Relaxed structures from a DFT study of interstitial H in amorphous In-Ga-Zn oxide (In:Ga:Zn = 3:1:1)

They can include metastable forms and reference structures, such as a clean host or a free molecule. Learned potentials proposed many of the starting structures, and made any amorphous part.

A periodic cell (Ga14HIn42O98Zn14, charge -1), relaxed in HSE06:
169
Lattice="12.9744 0 0 0 12.9744 0 0 0 12.9744" pbc="T T T"
Ga 11.946 4.33 0.008
O 3.043 7.867 0.199
O 1.747 0.763 0.285
O 5.251 3.177 0.531
O 10.056 4.217 0.45
In 1.192 6.891 0.469
O 8.066 1.595 0.562
In 3.464 1.942 0.575
O 4.762 0.379 0.702
O 11.954 2.538 0.699
In 10.621 11.784 0.91
O 0.269 5.103 1.039
O 12.387 10.603 1.055
In 9.972 2.214 1.246
In 1.011 12.046 1.169
O 5.967 7.506 1.27
O 2.461 10.652 1.347
Zn 5.048 5.024 1.384
In 6.332 9.667 1.531
O 11.512 7.391 1.572
Zn 8.99 5.295 1.698
In 6.982 2.877 1.789
O 6.981 4.972 1.806
Zn 4.009 7.548 1.85
O 9.605 10.506 2.197
O 6.88 11.646 2.197
O 10.264 0.349 2.258
O 3.526 5.677 2.31
O 2.831 2.328 2.48
O 1.056 7.586 2.475
In 12.555 9.056 2.525
In 5.335 12.856 2.615
Zn 12.364 5.846 2.652
O 4.41 9.273 2.685
O 8.888 3.086 2.837
Zn 6.974 6.889 2.919
O 8.966 6.658 3.039
O 0.457 12.963 2.974
Ga 2.987 10.458 3.149
O 5.913 1.785 3.18
In 2.507 4.139 3.308
O 7.174 8.924 3.282
In 8.628 12.057 3.279
O 3.51 12.311 3.394
In 9.236 8.903 3.629
Zn 11.659 0.481 3.674
O 1.109 10.156 3.706
In 2.103 0.916 3.923
O 11.232 4.794 3.876
O 0.888 5.207 4.006
O 11.325 8.687 4.141
Zn 1.634 6.967 4.226
Zn 5.075 8.71 4.481
O 5.976 6.793 4.621
O 8.688 0.56 4.744
Ga 5.19 2.392 4.726
O 4.197 3.96 4.677
O 11.494 11.805 4.73
In 9.3 2.551 4.823
O 1.448 2.747 4.827
In 9.829 5.968 4.831
O 11.369 1.975 4.927
O 8.819 10.654 4.869
Ga 0.266 11.326 4.884
O 3.336 7.473 5.046
O 3.597 10.229 4.976
In 12.605 3.786 5.091
O 6.145 12.31 5.217
O 3.826 1.32 5.325
O 9.038 7.804 5.483
Zn 4.247 12.084 5.481
In 4.393 5.786 5.623
O 1.373 12.62 5.573
O 8.689 4.402 5.735
Zn 7.099 10.697 5.765
O 6.621 2.549 5.887
In 2.226 9.12 6.024
O 0.811 7.487 6.051
In 11.834 8.324 6.105
O 6.116 9.123 6.23
In 7.242 7.308 6.257
In 10.13 11.384 6.307
In 7.397 0.592 6.447
O 0.345 10.115 6.369
In 2.798 2.814 6.489
O 11.164 6.364 6.458
Ga 7.171 4.096 6.757
O 2.679 4.949 6.84
O 5.984 5.486 7.001
In 11.5 1.408 7.109
O 9.342 1.815 7.076
O 12.322 3.327 7.122
O 8.22 11.724 7.285
O 3.647 12.15 7.306
Ga 1.927 12.734 7.327
O 10.813 9.657 7.436
Zn 1.13 6.184 7.482
O 1.651 1.53 7.65
O 11.473 12.393 7.575
O 3.162 9.287 7.842
O 4.321 3.257 7.994
O 8.15 6.612 8.031
In 5.155 8.777 8.105
In 10.178 6.173 8.24
O 6.302 0.617 8.339
In 12.603 10.63 8.327
O 7.389 3.41 8.51
Ga 3.34 4.852 8.655
O 12.734 5.737 8.824
O 2.557 6.661 8.815
O 1.318 11.751 8.808
Ga 5.362 2.134 9.048
In 9.34 2.462 9.094
In 4.56 12.238 9.106
In 12.385 3.714 9.199
Ga 2.235 8.455 9.186
O 0.439 8.787 9.227
Zn 9.998 9.337 9.23
O 5.818 10.551 9.186
O 11.392 1.752 9.346
H 7.267 3.982 9.288
In 6.399 6.431 9.264
In 7.632 11.918 9.273
O 1.863 3.848 9.428
O 10.279 4.432 9.379
Zn 2.266 1.915 9.464
O 10.624 7.607 9.645
O 3.968 1.119 9.733
O 8.924 0.448 9.915
O 4.592 5.219 9.992
O 8.425 10.077 10.123
O 11.443 10.838 10.121
In 12.539 7.096 10.347
In 10.791 12.811 10.55
O 1.05 0.89 10.564
Ga 1.761 12.197 10.589
O 6.011 2.675 10.734
O 3.257 8.774 10.655
O 7.499 5.532 10.804
O 3.518 11.683 10.899
O 5.833 7.74 10.959
O 8.956 2.821 11.111
In 6.175 9.759 11.11
O 6.526 12.505 11.059
Ga 1.751 4.24 11.24
In 3.799 6.861 11.347
O 12.967 3.593 11.412
In 9.368 4.86 11.403
In 7.545 1.333 11.559
O 1.845 5.99 11.588
Ga 4.981 3.902 11.666
O 3.153 3.284 11.921
O 11.349 5.885 11.854
In 12.354 10.007 11.874
Ga 8.996 10.051 11.935
O 1.179 11.011 11.883
O 0.111 8.098 12.09
O 9.468 11.775 12.189
Zn 4.941 12.27 12.192
In 0.124 1.555 12.281
O 10.493 9.04 12.257
In 2.986 9.887 12.441
O 11.841 12.87 12.353
O 5.069 5.583 12.475
In 6.92 6.798 12.522
O 7.527 9.294 12.68
O 5.049 10.331 12.772
O 8.938 6.548 12.94
Ga 10.635 7.319 12.958
